Relaxed structures: Bi(0001) on Y2Si2O7(111) (thortveitite structure)

The metal film is strained to fit the substrate, and the learned potential PET-MAD placed it. DFT then relaxed the substrate's upper half and the film's two nearest planes, with the rest of the film rigid.

The interface (48 Bi, 63 O, 18 Si and 18 Y atoms), relaxed in r2SCAN+rVV10:
147
Lattice="4.7687 7.7443 0 -12.1756 7.7443 0 0 0 32.4505" pbc="T T F"
O -10.124 7.568 5.5
O -4.476 7.568 5.5
O 1.172 7.568 5.5
O -5.594 3.976 5.797
O 0.054 3.976 5.797
O -6.474 11.721 5.797
Y -3.905 5.251 6.072
Y 1.743 5.251 6.072
Y -4.784 12.995 6.072
O -1.197 1.606 6.3
O -7.724 9.35 6.3
O -2.076 9.35 6.3
Si -8.996 8.263 6.473
Si -3.348 8.263 6.473
Si 2.3 8.263 6.473
O -2.489 3.855 6.63
O -9.016 11.599 6.63
O -3.368 11.599 6.63
Si -1.007 3.266 6.777
O -8.102 6.92 6.782
O -2.454 6.92 6.782
O 3.194 6.92 6.782
Si -7.535 11.01 6.777
Si -1.887 11.01 6.777
Y -11.782 7.64 7.173
Y -6.134 7.64 7.173
Y -0.486 7.64 7.173
O -9.968 8.92 7.596
O -4.32 8.92 7.596
O 1.328 8.92 7.596
O -4.836 6.021 7.923
O 0.812 6.021 7.923
O -5.715 13.765 7.923
O -0.431 3.315 8.317
O -6.959 11.06 8.317
O -1.31 11.06 8.317
O -0.126 0.644 9.217
Y 1.426 2.353 9.202
O -6.653 8.388 9.217
O -1.005 8.388 9.217
Y -5.102 10.097 9.202
Y 0.546 10.097 9.202
Si -4.184 5.828 9.404
Si 1.464 5.828 9.404
Si -5.063 13.572 9.404
O -3.308 4.454 9.479
O 2.34 4.454 9.479
O -4.187 12.198 9.479
O -8.867 7.075 9.834
O -3.219 7.075 9.834
O 2.429 7.075 9.834
O -2.252 1.911 10.269
Y -1.326 3.962 10.317
Si -7.887 8.292 10.274
Si -2.241 8.294 10.271
Si 3.407 8.294 10.275
O -8.779 9.653 10.288
O -3.13 9.656 10.277
Y -7.854 11.712 10.311
Y -2.206 11.713 10.307
O -5.473 5.724 10.415
O 0.174 5.721 10.412
O -6.353 13.469 10.415
O -6.009 10.735 11.239
O 0.521 2.994 11.263
O -0.371 10.745 11.261
O -1.605 8.046 11.75
O -7.251 8.039 11.752
O 4.038 8.049 11.758
O -7.76 5.027 12.019
O -2.113 5.039 12.018
O -8.636 12.765 12.03
Y -6.003 6.39 12.485
Y -0.348 6.402 12.479
Y -6.88 14.142 12.487
O -9.632 7.02 12.748
O -3.99 7.022 12.75
O 1.668 7.017 12.725
Si 0.833 3.018 12.88
Si -5.681 10.761 12.851
Si -0.015 10.757 12.867
Si -8.761 5.682 13.113
Si -3.111 5.691 13.113
Si 2.532 5.683 13.113
O 1.249 9.866 13.239
O -4.384 4.628 13.327
O 1.245 4.634 13.321
O -10.103 9.854 13.311
O -4.421 9.876 13.261
O -5.282 12.377 13.292
Y 2.919 8.727 13.623
Y -8.383 8.757 13.588
Y -2.732 8.754 13.593
O -0.498 2.644 13.699
O -7.001 10.378 13.678
O -1.314 10.36 13.73
O -7.672 6.36 14.14
O -2.02 6.387 14.13
O 3.614 6.389 14.134
Bi -5.831 4.389 16.534
Bi -1.481 4.373 16.544
Bi 0.844 8.269 16.647
Bi 0.318 0.548 16.739
Bi -9.45 12.116 16.73
Bi -5.272 12.117 16.747
Bi -7.649 8.327 16.916
Bi -3.423 8.294 16.883
Bi -3.686 3.108 18.247
Bi -1.247 6.837 18.331
Bi 0.524 3.083 18.401
Bi -5.555 6.794 18.41
Bi 2.915 6.929 18.377
Bi -3.102 10.884 18.433
Bi -9.826 6.893 18.459
Bi -7.391 10.868 18.535
Bi -1.509 1.652 21.096
Bi -7.597 5.524 21.096
Bi -3.36 5.524 21.096
Bi 0.876 5.524 21.096
Bi -9.448 9.396 21.096
Bi -5.212 9.396 21.096
Bi -0.976 9.396 21.096
Bi -7.064 13.269 21.096
Bi -5.567 4.234 22.709
Bi -1.331 4.234 22.709
Bi -11.655 8.106 22.709
Bi -7.419 8.106 22.709
Bi -3.183 8.106 22.709
Bi 1.053 8.106 22.709
Bi -9.271 11.978 22.709
Bi -5.035 11.978 22.709
Bi -3.538 2.943 25.107
Bi 0.698 2.943 25.107
Bi -9.626 6.815 25.107
Bi -5.39 6.815 25.107
Bi -1.154 6.815 25.107
Bi 3.082 6.815 25.107
Bi -7.241 10.687 25.107
Bi -3.005 10.687 25.107
Bi -1.509 1.652 26.72
Bi -7.597 5.524 26.72
Bi -3.36 5.524 26.72
Bi 0.876 5.524 26.72
Bi -9.448 9.396 26.72
Bi -5.212 9.396 26.72
Bi -0.976 9.396 26.72
Bi -7.064 13.269 26.72

The substrate's slab alone (63 O, 18 Si and 18 Y atoms), relaxed in r2SCAN+rVV10:
99
Lattice="4.7687 7.7443 0 -12.1756 7.7443 0 0 0 32.4505" pbc="T T F"
O -10.124 7.568 5.5
O -4.476 7.568 5.5
O 1.172 7.568 5.5
O -5.594 3.976 5.797
O 0.054 3.976 5.797
O -6.474 11.721 5.797
Y -3.905 5.251 6.072
Y 1.743 5.251 6.072
Y -4.784 12.995 6.072
O -1.197 1.606 6.3
O -7.724 9.35 6.3
O -2.076 9.35 6.3
Si -8.996 8.263 6.473
Si -3.348 8.263 6.473
Si 2.3 8.263 6.473
O -2.489 3.855 6.63
O -9.016 11.599 6.63
O -3.368 11.599 6.63
Si -1.007 3.266 6.777
O -8.102 6.92 6.782
O -2.454 6.92 6.782
O 3.194 6.92 6.782
Si -7.535 11.01 6.777
Si -1.887 11.01 6.777
Y -11.782 7.64 7.173
Y -6.134 7.64 7.173
Y -0.486 7.64 7.173
O -9.968 8.92 7.596
O -4.32 8.92 7.596
O 1.328 8.92 7.596
O -4.836 6.021 7.923
O 0.812 6.021 7.923
O -5.715 13.765 7.923
O -0.431 3.315 8.317
O -6.959 11.06 8.317
O -1.31 11.06 8.317
O -0.126 0.644 9.217
Y 1.426 2.353 9.202
O -6.653 8.388 9.217
O -1.005 8.388 9.217
Y -5.102 10.097 9.202
Y 0.546 10.097 9.202
Si -4.184 5.828 9.404
Si 1.464 5.828 9.404
Si -5.063 13.572 9.404
O -3.308 4.454 9.479
O 2.34 4.454 9.479
O -4.187 12.198 9.479
O -8.867 7.075 9.834
O -3.219 7.075 9.834
O 2.429 7.075 9.834
O -2.253 1.91 10.281
Y -1.327 3.965 10.315
Si -7.888 8.292 10.264
Si -2.241 8.292 10.264
Si 3.406 8.294 10.263
O -8.78 9.652 10.29
O -3.132 9.653 10.287
Y -7.854 11.71 10.315
Y -2.206 11.711 10.313
O -5.478 5.722 10.409
O 0.17 5.722 10.41
O -6.358 13.466 10.409
O 0.526 3.004 11.254
O -6.002 10.75 11.253
O -0.359 10.751 11.254
O -7.243 8.038 11.735
O -1.596 8.038 11.737
O 4.045 8.044 11.738
O -7.759 5.013 12.046
O -2.114 5.017 12.043
O -8.641 12.765 12.04
Y -6.01 6.377 12.486
Y -0.362 6.376 12.486
Y -6.891 14.126 12.483
O -9.65 7.023 12.689
O -4.002 7.024 12.702
O 1.645 7.022 12.71
Si 0.85 3.019 12.872
Si -5.676 10.766 12.872
Si -0.026 10.764 12.871
Si -8.774 5.704 13.108
Si -3.125 5.702 13.111
Si 2.526 5.701 13.113
O -4.399 4.641 13.324
O 1.254 4.636 13.324
O -10.088 9.848 13.282
O -4.43 9.862 13.28
O 1.224 9.862 13.267
O -5.279 12.386 13.324
Y -8.369 8.74 13.525
Y -2.719 8.744 13.528
Y 2.931 8.744 13.535
O -0.476 2.62 13.68
O -1.342 10.35 13.687
O -6.999 10.356 13.679
O 3.597 6.45 14.114
O -7.709 6.463 14.111
O -2.056 6.454 14.114

The substrate's slab alone (63 O, 18 Si and 18 Y atoms), relaxed in r2SCAN+rVV10:
99
Lattice="4.7687 7.7443 0 -12.1756 7.7443 0 0 0 32.4505" pbc="T T F"
O -10.124 7.568 5.5
O -4.476 7.568 5.5
O 1.172 7.568 5.5
O -5.594 3.976 5.797
O 0.054 3.976 5.797
O -6.474 11.721 5.797
Y -3.905 5.251 6.072
Y 1.743 5.251 6.072
Y -4.784 12.995 6.072
O -1.197 1.606 6.3
O -7.724 9.35 6.3
O -2.076 9.35 6.3
Si -8.996 8.263 6.473
Si -3.348 8.263 6.473
Si 2.3 8.263 6.473
O -2.489 3.855 6.63
O -9.016 11.599 6.63
O -3.368 11.599 6.63
Si -1.007 3.266 6.777
O -8.102 6.92 6.782
O -2.454 6.92 6.782
O 3.194 6.92 6.782
Si -7.535 11.01 6.777
Si -1.887 11.01 6.777
Y -11.782 7.64 7.173
Y -6.134 7.64 7.173
Y -0.486 7.64 7.173
O -9.968 8.92 7.596
O -4.32 8.92 7.596
O 1.328 8.92 7.596
O -4.836 6.021 7.923
O 0.812 6.021 7.923
O -5.715 13.765 7.923
O -0.431 3.315 8.317
O -6.959 11.06 8.317
O -1.31 11.06 8.317
O -0.126 0.644 9.217
Y 1.426 2.353 9.202
O -6.653 8.388 9.217
O -1.005 8.388 9.217
Y -5.102 10.097 9.202
Y 0.546 10.097 9.202
Si -4.184 5.828 9.404
Si 1.464 5.828 9.404
Si -5.063 13.572 9.404
O -3.308 4.454 9.479
O 2.34 4.454 9.479
O -4.187 12.198 9.479
O -8.867 7.075 9.834
O -3.219 7.075 9.834
O 2.429 7.075 9.834
O -2.248 1.915 10.242
O -8.775 9.659 10.242
O -3.127 9.659 10.242
Y -1.332 3.966 10.317
Si -7.893 8.297 10.257
Si -2.245 8.297 10.257
Si 3.403 8.297 10.257
Y -7.859 11.711 10.317
Y -2.211 11.711 10.317
O -5.472 5.724 10.413
O 0.176 5.724 10.413
O -6.351 13.468 10.413
O 0.512 3.015 11.279
O -6.016 10.76 11.279
O -0.368 10.76 11.279
O -7.243 8.051 11.73
O -1.595 8.051 11.73
O 4.053 8.051 11.73
O -7.774 5.075 12.021
O -2.126 5.076 12.021
O -8.653 12.82 12.021
Y -5.992 6.39 12.479
Y -0.344 6.39 12.479
Y -6.871 14.134 12.479
O -9.649 7.094 12.777
O -4 7.094 12.777
O 1.648 7.094 12.777
Si -4.655 3.042 12.86
Si 0.993 3.042 12.86
Si -5.534 10.786 12.86
O -3.24 2.346 13.105
Si -8.763 5.754 13.117
Si -3.115 5.754 13.117
Si 2.533 5.754 13.117
O -9.768 10.091 13.105
O -4.12 10.091 13.105
O -4.398 4.692 13.314
O 1.25 4.692 13.314
O -5.277 12.437 13.314
Y -8.263 8.772 13.566
Y -2.615 8.772 13.566
Y 3.033 8.772 13.566
O -0.161 2.436 13.8
O -6.689 10.18 13.8
O -1.041 10.18 13.8
O -7.663 6.458 14.118
O -2.015 6.458 14.118
O 3.633 6.458 14.118

The strained film alone (48 Bi atoms), relaxed in r2SCAN+rVV10:
48
Lattice="4.7687 7.7443 0 -12.1756 7.7443 0 0 0 32.4505" pbc="T T F"
Bi 0.104 0.683 15.48
Bi -5.984 4.556 15.48
Bi -1.748 4.556 15.48
Bi 2.488 4.556 15.48
Bi -7.836 8.428 15.48
Bi -3.6 8.428 15.48
Bi 0.636 8.428 15.48
Bi -5.452 12.3 15.48
Bi -3.89 3.212 17.159
Bi 0.346 3.212 17.159
Bi -9.978 7.084 17.159
Bi -5.742 7.084 17.159
Bi -1.506 7.084 17.159
Bi 2.73 7.084 17.159
Bi -7.593 10.956 17.159
Bi -3.358 10.956 17.159
Bi -1.68 1.75 19.809
Bi -7.768 5.623 19.809
Bi -3.532 5.623 19.809
Bi 0.704 5.623 19.809
Bi -9.619 9.495 19.809
Bi -5.383 9.495 19.809
Bi -1.147 9.495 19.809
Bi -7.235 13.367 19.809
Bi -5.738 4.332 21.422
Bi -1.502 4.332 21.422
Bi -11.826 8.204 21.422
Bi -7.59 8.204 21.422
Bi -3.354 8.204 21.422
Bi 0.882 8.204 21.422
Bi -9.442 12.076 21.422
Bi -5.206 12.076 21.422
Bi -3.709 3.041 23.82
Bi 0.527 3.041 23.82
Bi -9.797 6.913 23.82
Bi -5.561 6.913 23.82
Bi -1.325 6.913 23.82
Bi 2.911 6.913 23.82
Bi -7.413 10.785 23.82
Bi -3.177 10.785 23.82
Bi -1.68 1.75 25.433
Bi -7.768 5.623 25.433
Bi -3.532 5.623 25.433
Bi 0.704 5.623 25.433
Bi -9.619 9.495 25.433
Bi -5.383 9.495 25.433
Bi -1.147 9.495 25.433
Bi -7.235 13.367 25.433
